Relaxed structures from a DFT study of an O vacancy near the interface of orthorhombic Hf0.5Zr0.5O2(100) on amorphous Al2O3

They can include metastable forms and reference structures, such as a clean host or a free molecule. Learned potentials proposed many of the starting structures, and made any amorphous part.

A reaction's end (Al54H2Hf25O180Zr25, charge +2), relaxed in r2SCAN:
286
Lattice="11.3069 0 0 0.0483 11.343 0 0 0 24.4208" pbc="T T T"
O 6.199 1.577 0.1
O 7.098 3.955 0.079
O 3.618 8.18 0.11
O 7.498 8.703 0.111
O 4.481 10.763 0.093
O 1.391 3.4 0.177
O 4.681 4.471 0.217
O 8.611 6.124 0.157
O 10.066 10.087 0.372
O 8.93 2.167 0.454
O 11.117 6.447 0.517
O 1.795 10.982 0.532
Zr 6.415 11.078 0.926
Zr 4.133 6.38 1.04
Zr 1.901 1.636 1.143
Zr 8.855 4.267 1.142
Zr 11.084 8.324 1.215
Hf 1.067 5.065 1.412
Hf 9.856 0.621 1.535
Hf 5.533 3.033 1.452
Hf 7.529 7.223 1.493
Hf 3.236 9.729 1.455
O 3.777 1.812 1.815
O 8.158 10.943 1.966
O 10.639 4.026 2.062
O 1.53 8.594 2.06
O 5.909 6.182 2.226
O 9.425 7.93 2.417
O 0.393 1.143 2.499
O 2.781 5.645 2.528
O 5.07 10.217 2.48
O 7.295 3.418 2.573
O 6.058 1.214 2.699
O 3.847 8.005 2.735
O 1.617 3.398 2.786
O 8.352 5.68 2.791
O 10.565 10.279 2.845
O 0.354 6.401 3.105
O 7.075 8.542 3.116
O 2.626 10.943 3.125
O 9.37 1.764 3.206
O 4.86 3.94 3.216
Zr 4.332 0.656 3.706
Zr 8.785 9.676 3.689
Zr 11.123 2.905 3.77
Zr 2.092 7.438 3.775
Zr 6.567 5.143 3.851
Hf 7.534 1.861 4.06
Hf 3.051 4.099 4.099
Hf 9.856 6.394 4.06
Hf 5.302 8.673 4.08
Hf 0.785 10.911 4.084
O 3.146 2.031 4.63
O 0.915 8.871 4.642
O 7.688 11.126 4.628
O 9.969 4.356 4.656
O 5.414 6.629 4.698
O 0.126 1.292 5.136
O 2.388 5.839 5.131
O 9.187 8.117 5.096
O 4.665 10.41 5.143
O 6.914 3.554 5.198
O 5.773 1.33 5.356
O 1.276 3.572 5.4
O 8.063 5.862 5.388
O 3.523 8.15 5.385
O 10.335 10.393 5.416
O 8.817 2.045 5.826
O 4.314 4.309 5.844
O 11.095 6.586 5.816
O 6.582 8.864 5.835
O 2.056 11.091 5.854
Zr 1.926 1.807 6.388
Zr 8.723 4.111 6.393
Zr 4.203 6.389 6.392
Zr 10.983 8.65 6.371
Zr 6.487 10.929 6.368
Hf 9.963 0.639 6.699
Hf 5.475 2.901 6.72
Hf 0.941 5.166 6.702
Hf 7.734 7.444 6.71
Hf 3.246 9.718 6.739
O 3.771 1.722 7.293
O 10.553 4.014 7.297
O 6.055 6.282 7.26
O 1.513 8.602 7.297
O 8.304 10.822 7.294
O 0.432 1.127 7.75
O 2.702 5.685 7.716
O 7.236 3.446 7.784
O 9.491 7.981 7.775
O 5.037 10.227 7.848
O 6.145 1.178 8.001
O 1.583 3.411 8.034
O 8.422 5.701 8.01
O 3.891 7.981 8.009
O 10.64 10.216 8.013
O 9.374 1.795 8.473
O 4.873 4.01 8.488
O 0.336 6.31 8.465
O 7.137 8.53 8.528
O 2.67 10.802 8.546
Zr 4.377 0.629 9.018
Zr 11.069 2.912 9.022
Zr 6.584 5.203 9.011
Zr 2.085 7.412 8.978
Zr 8.846 9.736 9.036
Hf 3.06 4.048 9.33
Hf 9.843 6.43 9.346
Hf 0.785 10.85 9.278
Hf 7.561 1.939 9.368
Hf 5.339 8.64 9.414
O 5.345 6.603 9.844
O 3.143 1.993 9.89
O 0.876 8.813 9.938
O 7.711 11.213 9.926
O 10.026 4.413 9.999
O 2.387 5.76 10.234
O 0.127 1.228 10.312
O 6.966 3.644 10.391
O 9.229 8.156 10.449
O 5.725 1.42 10.643
O 8.022 5.943 10.576
O 3.464 8.107 10.644
O 4.689 10.407 10.634
O 10.313 10.448 10.637
O 1.266 3.517 10.707
O 8.841 2.086 11.141
O 4.283 4.254 11.206
O 11.04 6.653 11.249
O 6.65 8.93 11.18
O 1.971 10.923 11.229
Zr 1.871 1.625 11.482
Zr 4.06 6.291 11.586
Zr 10.999 8.75 11.63
Zr 6.597 11.01 11.633
Zr 8.608 4.226 11.674
Hf 0.779 5.085 11.899
Hf 7.796 7.427 11.97
Hf 3.256 9.599 12.023
Hf 10.029 0.748 12.053
Hf 5.359 2.807 12.205
O 5.893 6.622 12.393
O 8.48 10.815 12.639
O 3.424 1.94 12.708
O 10.435 4.131 12.663
O 2.321 6.029 12.704
O 1.452 8.619 12.814
O 0.422 1.644 12.921
O 7.114 3.482 13.008
O 6.16 1.058 13.137
O 8.347 5.798 13.162
O 9.45 8.206 13.214
O 10.955 10.364 13.286
O 3.878 7.797 13.373
H 6.3 9.324 13.64
O 5.648 10.067 13.55
O 9.463 1.947 13.841
O 1.376 3.907 13.832
H 7.075 8.128 13.775
Al 10.987 2.979 13.945
O 3.012 10.383 13.892
Al 5.531 7.381 14.008
Al 9.294 9.901 14.021
Al 2.86 2.861 14.125
O 4.408 3.716 14.107
Al 2.13 7.168 14.078
Al 7.929 2.636 14.32
Al 1.265 9.906 14.253
O 0.291 6.402 14.485
Al 6.438 0.17 14.704
Al 7.727 5.575 14.802
Al 10.112 7.352 14.761
O 5.942 5.854 14.868
Al 4.291 9.873 15.101
O 7.961 10.434 15.15
Al 4.434 4.995 15.271
O 2.792 5.789 15.281
O 1.724 8.42 15.31
O 7.09 1.635 15.424
O 8.192 4.008 15.424
Al 0.992 4.966 15.398
O 10.245 9.019 15.442
O 2.27 2.156 15.524
O 5.307 8.361 15.496
O 10.863 3.828 15.593
O 8.848 6.606 15.731
O 0.866 10.97 15.662
O 5.167 11.257 15.835
Al 1.658 0.955 16.537
O 3.307 9.91 16.579
Al 9.439 3.859 16.709
Al 11.137 9.952 16.666
Al 8.272 10.217 16.904
O 4.399 4.776 17.01
Al 2.302 8.597 17.003
Al 7.365 1.881 17.12
Al 6.134 8.074 17.065
O 1.21 5.221 17.222
O 9.112 2.218 17.318
O 7.87 8.565 17.323
O 6.65 6.378 17.445
O 9.858 10.82 17.439
Al 4.394 11.021 17.504
Al 2.942 5.608 17.598
O 7.327 0.191 17.695
Al 8.578 6.835 17.691
O 2.834 0.68 17.833
O 0.457 1.332 17.79
O 6.489 3.164 17.754
O 3.181 7.327 17.791
Al 5.949 4.771 17.911
O 0.828 9.151 17.865
O 5.379 9.385 17.939
O 9.075 5.037 17.974
O 10.361 7.159 18.233
Al 10.096 1.086 18.326
Al 0.221 5.843 18.581
O 5.109 0.307 18.995
Al 1.67 1.081 19.179
Al 0.08 8.311 19.322
Al 6.934 0.085 19.418
O 3.148 5.328 19.379
O 1.253 6.973 19.473
Al 5.047 9.185 19.629
O 5.888 4.867 19.669
O 8.016 6.768 19.7
O 10.241 2.142 19.803
O 1.715 2.836 19.757
O 10.89 4.75 19.802
Al 3.095 7.225 19.815
O 8.88 0.192 19.889
O 5.038 7.445 19.877
O 3.265 9.175 19.861
Al 9.08 5.117 19.976
O 0.555 11.17 19.982
O 9.853 8.883 20.141
O 6.871 1.599 20.339
O 8.137 3.697 20.32
Al 3.093 3.85 20.293
Al 6.338 6.398 20.33
O 6.467 10.015 20.345
Al 4.467 1.052 20.441
O 4.487 2.803 20.363
Al 0.128 3.215 20.43
O 2.791 0.519 20.492
Al 6.307 3.337 20.529
Al 8.643 1.986 20.627
Al 2.081 10.223 20.746
Al 10.285 10.57 20.657
O 0.849 8.919 20.974
Al 8.919 7.686 21.144
O 9.325 5.986 21.579
O 3.054 7.164 21.812
O 5.02 0.284 21.962
O 2.546 4.286 21.967
O 7.751 8.691 22.039
O 0.243 2.771 22.139
O 6.43 6.222 22.073
Al 6.339 10.295 22.096
O 6.271 3.478 22.319
O 8.769 2.04 22.392
O 0.474 6.347 22.444
Al 0.282 8.106 22.417
O 2.788 10.098 22.424
O 10.295 10.569 22.404
O 5.304 8.889 22.535
Al 2.133 5.896 22.647
Al 3.603 8.556 22.803
Al 1.813 2.979 22.938
O 9.876 7.986 22.913
Al 3.656 0.139 23.102
Al 6.586 7.762 23.096
Al 10.062 6 23.297
O 2.741 1.592 23.403
Al 7.353 2.458 23.446
Al 10.201 2.471 23.407
Al 6.055 4.955 23.406
Al 8.847 9.581 23.402
O 7.447 10.878 23.372
O 10.028 4.222 23.78
O 0.816 8.942 23.834
Al 0.245 10.683 23.818
O 11.138 1.104 24.242
O 5.914 6.674 24.324
O 2.405 5.836 24.38

A reaction's end (Al54H2Hf25O180Zr25, charge +2), relaxed in r2SCAN:
286
Lattice="11.3069 0 0 0.0483 11.343 0 0 0 24.4208" pbc="T T T"
O 6.195 1.576 0.108
O 7.095 3.957 0.085
O 3.612 8.178 0.111
O 7.491 8.697 0.105
O 4.479 10.757 0.089
O 1.388 3.398 0.179
O 4.676 4.469 0.225
O 8.61 6.121 0.159
O 10.061 10.081 0.373
O 8.923 2.165 0.455
O 11.116 6.445 0.516
O 1.796 10.98 0.525
Zr 6.41 11.079 0.935
Zr 4.132 6.38 1.044
Zr 1.902 1.635 1.145
Zr 8.854 4.266 1.149
Zr 11.085 8.319 1.219
Hf 1.067 5.065 1.415
Hf 9.855 0.62 1.54
Hf 5.533 3.035 1.461
Hf 7.531 7.225 1.493
Hf 3.236 9.73 1.458
O 3.779 1.814 1.814
O 8.156 10.944 1.965
O 10.641 4.027 2.063
O 1.531 8.598 2.06
O 5.912 6.184 2.226
O 9.426 7.932 2.417
O 0.394 1.146 2.499
O 2.783 5.648 2.53
O 5.071 10.221 2.478
O 7.298 3.421 2.58
O 6.06 1.218 2.709
O 3.849 8.009 2.737
O 1.619 3.402 2.791
O 8.356 5.683 2.795
O 10.562 10.286 2.853
O 0.357 6.408 3.103
O 7.079 8.548 3.112
O 2.627 10.95 3.121
O 9.373 1.769 3.207
O 4.864 3.945 3.221
Zr 4.334 0.661 3.713
Zr 8.786 9.677 3.695
Zr 11.127 2.908 3.776
Zr 2.096 7.443 3.779
Zr 6.574 5.147 3.856
Hf 7.54 1.867 4.07
Hf 3.056 4.105 4.106
Hf 9.861 6.397 4.066
Hf 5.308 8.678 4.082
Hf 0.787 10.918 4.09
O 3.154 2.04 4.631
O 0.926 8.88 4.643
O 7.702 11.134 4.631
O 9.977 4.361 4.66
O 5.424 6.636 4.7
O 0.133 1.301 5.14
O 2.397 5.847 5.138
O 9.198 8.123 5.096
O 4.675 10.416 5.137
O 6.924 3.561 5.206
O 5.785 1.335 5.367
O 1.286 3.58 5.408
O 8.073 5.868 5.391
O 3.536 8.156 5.389
O 10.351 10.399 5.433
O 8.828 2.052 5.835
O 4.326 4.318 5.848
O 11.108 6.593 5.816
O 6.597 8.874 5.828
O 2.069 11.104 5.849
Zr 1.937 1.816 6.394
Zr 8.734 4.119 6.402
Zr 4.216 6.395 6.396
Zr 10.998 8.657 6.384
Zr 6.502 10.935 6.376
Hf 9.974 0.646 6.715
Hf 5.487 2.91 6.731
Hf 0.955 5.178 6.712
Hf 7.749 7.456 6.712
Hf 3.256 9.731 6.736
O 3.783 1.738 7.292
O 10.566 4.029 7.305
O 6.066 6.295 7.265
O 1.53 8.611 7.296
O 8.316 10.835 7.309
O 2.721 5.696 7.73
O 0.446 1.141 7.757
O 7.25 3.455 7.799
O 9.507 7.99 7.772
O 5.047 10.238 7.832
O 6.158 1.185 8.015
O 1.596 3.427 8.044
O 8.43 5.714 8.009
O 3.903 7.998 8.018
O 10.655 10.231 8.039
O 9.389 1.804 8.487
O 4.883 4.02 8.495
O 0.36 6.331 8.465
O 7.157 8.547 8.516
O 2.683 10.825 8.532
Zr 4.387 0.641 9.022
Zr 11.086 2.92 9.034
Zr 6.591 5.215 9.017
Zr 2.115 7.434 8.991
Zr 8.857 9.748 9.059
Hf 3.068 4.077 9.34
Hf 9.863 6.434 9.336
Hf 0.814 10.865 9.293
Hf 7.575 1.94 9.387
Hf 5.358 8.657 9.409
O 5.349 6.615 9.842
O 3.169 2.021 9.9
O 0.912 8.835 9.925
O 10.028 4.419 9.989
O 7.747 11.23 9.968
O 0.159 1.236 10.327
O 2.405 5.798 10.255
O 6.951 3.647 10.415
O 9.275 8.154 10.437
O 8.031 5.951 10.576
O 4.749 10.418 10.579
O 5.732 1.419 10.655
O 1.293 3.537 10.72
O 3.508 8.166 10.703
O 10.343 10.449 10.67
O 8.862 2.111 11.147
O 6.718 8.954 11.139
O 4.301 4.311 11.203
O 11.086 6.653 11.237
O 2.076 10.941 11.239
Zr 1.912 1.619 11.504
Zr 4.079 6.346 11.606
Zr 11.082 8.737 11.619
Zr 8.635 4.248 11.679
Zr 6.578 10.992 11.667
Hf 0.827 5.101 11.919
Hf 7.835 7.457 11.957
Hf 10.045 0.763 12.052
Hf 5.39 2.87 12.144
Hf 3.435 9.677 12.134
O 5.903 6.75 12.381
O 3.473 1.976 12.714
O 10.464 4.152 12.652
O 2.366 6.052 12.737
O 8.489 10.827 12.715
O 1.485 8.625 12.833
O 0.429 1.654 12.922
O 7.109 3.563 13.009
O 6.288 1.168 13.122
O 8.375 5.821 13.156
O 9.517 8.191 13.181
O 10.976 10.372 13.287
O 5.37 10.184 13.409
O 3.883 7.879 13.483
O 9.46 1.97 13.814
O 1.393 3.917 13.849
H 7.209 8.145 13.768
Al 10.985 2.993 13.934
O 2.898 10.473 13.939
Al 5.619 7.566 13.98
Al 9.356 9.853 13.954
Al 2.896 2.883 14.145
O 4.422 3.774 14.111
Al 2.124 7.214 14.089
Al 7.876 2.576 14.263
Al 1.234 9.923 14.252
O 0.276 6.394 14.47
Al 6.252 0.216 14.613
Al 10.09 7.318 14.744
Al 7.694 5.555 14.768
O 5.935 5.969 14.837
H 7.241 9.382 15.049
Al 4.266 9.918 15.029
Al 4.439 5.089 15.236
O 7.756 10.219 15.164
O 2.774 5.838 15.309
O 1.627 8.432 15.333
O 7.194 1.478 15.408
O 8.129 3.966 15.399
Al 0.979 4.974 15.394
O 10.157 9.022 15.437
O 2.282 2.146 15.522
O 5.48 8.517 15.491
O 10.837 3.837 15.579
O 8.827 6.578 15.724
O 0.811 10.975 15.673
O 5.087 11.325 15.827
Al 1.625 0.957 16.523
O 3.326 9.853 16.545
Al 9.397 3.846 16.678
Al 11.107 9.931 16.655
O 4.399 4.803 16.974
Al 2.27 8.595 16.999
Al 8.242 10.184 17.014
Al 7.353 1.851 17.096
Al 6.107 8.054 17.105
O 1.195 5.211 17.215
O 9.087 2.21 17.323
O 7.856 8.533 17.359
O 9.826 10.826 17.409
O 6.628 6.36 17.451
Al 4.358 10.997 17.499
Al 2.932 5.612 17.561
O 7.289 0.17 17.708
O 6.444 3.13 17.688
Al 8.561 6.795 17.688
O 2.783 0.621 17.824
O 0.432 1.348 17.784
O 3.165 7.332 17.786
Al 5.931 4.741 17.892
O 0.795 9.148 17.869
O 9.043 5.009 17.962
O 5.369 9.387 17.961
O 10.343 7.136 18.228
Al 10.079 1.094 18.332
Al 0.212 5.828 18.576
O 5.071 0.312 18.992
Al 1.639 1.068 19.171
Al 0.058 8.297 19.322
Al 6.886 0.095 19.43
O 3.135 5.319 19.353
O 1.237 6.964 19.468
Al 5.028 9.176 19.649
O 1.699 2.828 19.749
O 5.876 4.841 19.652
O 8.003 6.746 19.698
O 10.225 2.138 19.813
O 10.873 4.74 19.796
Al 3.078 7.212 19.803
O 8.862 0.188 19.874
O 5.028 7.431 19.864
O 3.246 9.165 19.862
Al 9.065 5.104 19.978
O 0.525 11.159 19.967
O 9.828 8.875 20.129
O 6.852 1.599 20.348
O 8.116 3.689 20.322
Al 3.074 3.848 20.281
Al 6.323 6.374 20.319
Al 4.428 1.048 20.444
O 4.465 2.798 20.372
Al 0.117 3.21 20.432
O 6.444 10.019 20.354
O 2.757 0.512 20.489
Al 6.285 3.33 20.548
Al 8.626 1.981 20.63
Al 2.059 10.213 20.743
Al 10.262 10.561 20.654
O 0.825 8.911 20.97
Al 8.905 7.673 21.145
O 9.315 5.974 21.58
O 3.042 7.158 21.806
O 4.992 0.28 21.961
O 2.531 4.285 21.957
O 7.737 8.68 22.033
O 0.235 2.767 22.139
O 6.41 6.21 22.064
Al 6.315 10.297 22.106
O 6.259 3.471 22.331
O 8.759 2.035 22.393
O 0.464 6.34 22.443
Al 0.27 8.098 22.418
O 2.771 10.091 22.419
O 10.278 10.564 22.401
O 5.287 8.881 22.525
Al 2.124 5.891 22.648
Al 3.586 8.549 22.803
Al 1.805 2.978 22.938
O 9.864 7.98 22.905
Al 3.635 0.13 23.109
Al 6.573 7.755 23.087
Al 10.054 5.993 23.298
O 2.732 1.591 23.4
Al 10.193 2.466 23.408
Al 6.045 4.951 23.413
Al 8.834 9.575 23.402
O 7.434 10.874 23.37
Al 7.351 2.456 23.459
O 10.021 4.217 23.781
O 0.807 8.938 23.831
Al 0.234 10.679 23.817
O 11.129 1.098 24.241
O 5.909 6.668 24.32
O 2.403 5.833 24.378

A reaction's end (Al54H2Hf25O180Zr25, charge +2), relaxed in r2SCAN:
286
Lattice="11.3069 0 0 0.0483 11.343 0 0 0 24.4208" pbc="T T T"
O 6.186 1.577 0.094
O 7.095 3.952 0.069
O 3.613 8.178 0.104
O 7.504 8.691 0.104
O 4.479 10.76 0.08
O 1.393 3.396 0.17
O 4.678 4.468 0.214
O 8.613 6.113 0.159
O 10.064 10.083 0.373
O 8.926 2.159 0.457
O 11.117 6.445 0.516
O 1.791 10.979 0.53
Zr 6.406 11.08 0.928
Zr 4.128 6.377 1.039
Zr 1.894 1.631 1.139
Zr 8.851 4.253 1.144
Zr 11.081 8.321 1.22
Hf 1.064 5.057 1.409
Hf 3.231 9.726 1.448
Hf 9.85 0.614 1.537
Hf 5.524 3.03 1.451
Hf 7.527 7.212 1.491
O 3.771 1.806 1.808
O 8.151 10.936 1.964
O 10.637 4.021 2.062
O 1.525 8.593 2.064
O 5.906 6.169 2.223
O 9.422 7.92 2.416
O 0.389 1.134 2.499
O 2.776 5.637 2.526
O 5.064 10.21 2.468
O 7.288 3.409 2.568
O 6.051 1.206 2.699
O 3.84 7.997 2.731
O 1.613 3.389 2.784
O 8.349 5.67 2.79
O 10.554 10.27 2.853
O 0.351 6.395 3.105
O 7.069 8.535 3.106
O 2.62 10.935 3.121
O 9.366 1.761 3.205
O 4.853 3.931 3.216
Zr 4.324 0.645 3.706
Zr 8.775 9.663 3.69
Zr 11.121 2.893 3.771
Zr 2.088 7.429 3.777
Zr 6.563 5.132 3.851
Hf 7.53 1.849 4.061
Hf 3.046 4.089 4.101
Hf 9.853 6.382 4.061
Hf 5.297 8.659 4.075
Hf 0.78 10.899 4.087
O 3.141 2.022 4.628
O 7.692 11.119 4.628
O 9.97 4.344 4.656
O 5.406 6.616 4.695
O 0.916 8.861 4.651
O 0.119 1.281 5.137
O 2.382 5.828 5.136
O 9.187 8.106 5.095
O 4.658 10.395 5.127
O 6.909 3.538 5.194
O 5.77 1.311 5.361
O 1.274 3.561 5.406
O 8.06 5.846 5.381
O 3.524 8.131 5.392
O 10.338 10.38 5.435
O 8.816 2.031 5.83
O 4.312 4.298 5.843
O 11.091 6.574 5.822
O 6.589 8.856 5.813
O 2.053 11.083 5.846
Zr 1.915 1.792 6.39
Zr 8.722 4.096 6.39
Zr 4.199 6.369 6.397
Zr 10.979 8.64 6.389
Zr 6.483 10.911 6.369
Hf 9.955 0.624 6.715
Hf 5.469 2.884 6.722
Hf 0.937 5.157 6.708
Hf 7.737 7.436 6.7
Hf 3.233 9.705 6.732
O 3.756 1.726 7.292
O 10.549 4.007 7.302
O 6.054 6.273 7.252
O 1.507 8.582 7.309
O 8.294 10.819 7.312
O 2.699 5.668 7.733
O 0.423 1.118 7.759
O 7.233 3.426 7.779
O 9.49 7.966 7.776
O 5.024 10.208 7.813
O 6.127 1.164 8.02
O 1.562 3.397 8.046
O 8.423 5.691 7.997
O 3.87 7.97 8.032
O 10.626 10.209 8.052
O 9.367 1.785 8.486
O 4.866 3.992 8.48
O 0.343 6.307 8.477
O 7.135 8.525 8.483
O 2.657 10.807 8.512
Zr 4.358 0.606 9.017
Zr 11.049 2.908 9.045
Zr 6.598 5.171 8.991
Zr 2.081 7.41 9.005
Zr 8.817 9.729 9.067
Hf 3.047 4.017 9.313
Hf 9.844 6.415 9.338
Hf 0.792 10.864 9.295
Hf 7.557 1.904 9.388
Hf 5.342 8.62 9.396
O 5.336 6.557 9.813
O 3.136 1.986 9.902
O 9.981 4.406 9.975
O 0.914 8.832 9.951
O 7.719 11.214 9.966
O 0.133 1.235 10.337
O 2.388 5.737 10.264
O 6.961 3.621 10.391
O 9.281 8.132 10.451
O 4.709 10.368 10.522
O 8 5.942 10.574
O 5.714 1.375 10.684
O 3.501 8.089 10.745
O 10.328 10.444 10.679
O 1.269 3.537 10.751
O 6.758 8.921 11.044
O 8.861 2.104 11.144
O 4.313 4.207 11.175
O 2.055 10.966 11.192
O 11.107 6.651 11.253
Zr 1.876 1.632 11.524
Zr 4.106 6.2 11.525
Zr 11.05 8.742 11.643
Zr 8.612 4.228 11.671
Zr 6.525 10.911 11.678
Hf 0.883 5.141 11.957
Hf 7.835 7.459 11.958
Hf 10.01 0.749 12.06
Hf 3.345 9.651 12.08
Hf 5.362 2.756 12.194
O 5.767 6.888 12.373
O 10.463 4.199 12.634
O 3.43 2.011 12.75
O 8.446 10.818 12.668
O 2.457 6.156 12.776
O 1.472 8.656 12.848
O 0.393 1.662 12.938
O 7.093 3.442 12.994
O 8.249 5.798 13.145
O 6.102 0.96 13.182
O 9.515 8.196 13.22
O 5.232 9.822 13.191
O 10.909 10.388 13.315
H 7.234 8.172 13.69
O 9.437 2.026 13.849
O 1.393 3.964 13.828
O 2.818 10.605 13.847
Al 10.971 3.032 13.912
Al 5.584 7.76 13.915
O 3.79 8.08 14.039
Al 9.244 9.891 14.01
O 4.421 3.861 14.096
Al 2.903 2.96 14.16
Al 2.104 7.274 14.179
Al 1.186 10.008 14.236
Al 7.93 2.739 14.357
O 0.293 6.421 14.485
Al 6.444 0.285 14.775
Al 7.662 5.718 14.814
O 5.899 6.131 14.833
Al 10.146 7.409 14.8
Al 4.16 9.905 14.853
Al 4.446 5.184 15.22
O 7.858 10.414 15.177
H 6.666 9.225 15.318
O 8.126 4.128 15.441
Al 0.98 4.986 15.417
O 2.734 5.834 15.373
O 1.456 8.516 15.378
O 7.094 1.724 15.461
O 5.878 8.652 15.51
O 10.109 9.096 15.506
O 2.305 2.28 15.575
O 10.835 3.871 15.56
O 8.86 6.669 15.745
O 0.819 11.061 15.67
O 5.1 11.242 15.713
O 3.383 9.773 16.446
Al 1.653 1.028 16.503
Al 9.422 3.927 16.682
Al 11.168 9.967 16.663
Al 8.356 10.233 16.933
O 4.449 4.863 16.957
Al 2.262 8.61 16.994
Al 7.378 1.915 17.167
O 1.179 5.199 17.243
Al 6.248 8.079 17.213
O 9.122 2.274 17.289
O 7.947 8.606 17.45
Al 4.387 10.944 17.42
Al 2.931 5.613 17.532
O 6.707 6.38 17.454
O 9.912 10.888 17.454
O 7.355 0.202 17.677
Al 8.64 6.846 17.73
O 2.801 0.555 17.766
O 0.497 1.437 17.782
O 6.481 3.174 17.809
O 3.137 7.334 17.779
Al 5.949 4.788 17.914
O 0.836 9.199 17.908
O 5.356 9.361 17.949
O 9.104 5.056 17.989
O 10.4 7.167 18.239
Al 10.146 1.167 18.273
Al 0.231 5.829 18.614
O 5.106 0.299 18.916
Al 1.691 1.059 19.153
O 3.145 5.313 19.33
Al 0.096 8.319 19.342
Al 6.932 0.072 19.403
O 1.253 6.966 19.504
Al 5.018 9.19 19.646
O 5.884 4.886 19.672
O 8.031 6.765 19.713
O 10.218 2.12 19.8
O 1.719 2.811 19.761
O 10.891 4.729 19.827
Al 3.089 7.205 19.794
O 5.05 7.442 19.845
O 8.823 0.167 19.946
O 3.249 9.156 19.858
Al 9.083 5.101 20.005
O 0.554 11.186 19.976
O 9.859 8.881 20.146
O 6.831 1.594 20.317
O 4.481 2.801 20.331
O 8.129 3.679 20.312
Al 3.086 3.848 20.273
Al 6.347 6.405 20.341
O 6.439 10.016 20.335
O 2.823 0.497 20.444
Al 4.5 1.045 20.393
Al 0.126 3.181 20.428
Al 6.292 3.341 20.509
Al 8.616 1.956 20.629
Al 2.081 10.225 20.74
Al 10.274 10.58 20.654
O 0.851 8.929 20.984
Al 8.929 7.687 21.16
O 9.321 5.977 21.595
O 3.065 7.153 21.804
O 5.024 0.284 21.939
O 2.537 4.284 21.949
O 7.746 8.698 22.03
O 0.235 2.749 22.136
O 6.434 6.227 22.077
Al 6.342 10.293 22.09
O 6.257 3.481 22.304
O 8.752 2.038 22.391
O 0.473 6.35 22.444
Al 0.28 8.108 22.421
O 2.792 10.102 22.413
O 10.299 10.571 22.404
O 5.301 8.886 22.524
Al 2.133 5.893 22.641
Al 3.599 8.554 22.797
Al 1.809 2.975 22.928
O 9.872 7.988 22.907
Al 3.666 0.143 23.085
Al 6.586 7.766 23.099
Al 10.065 5.991 23.307
O 2.737 1.586 23.388
Al 7.333 2.459 23.436
Al 10.191 2.46 23.408
Al 6.049 4.955 23.404
Al 8.845 9.584 23.403
O 7.442 10.875 23.374
O 10.031 4.212 23.782
O 0.815 8.94 23.839
Al 0.243 10.682 23.819
O 11.133 1.1 24.246
O 5.909 6.675 24.324
O 2.403 5.83 24.375
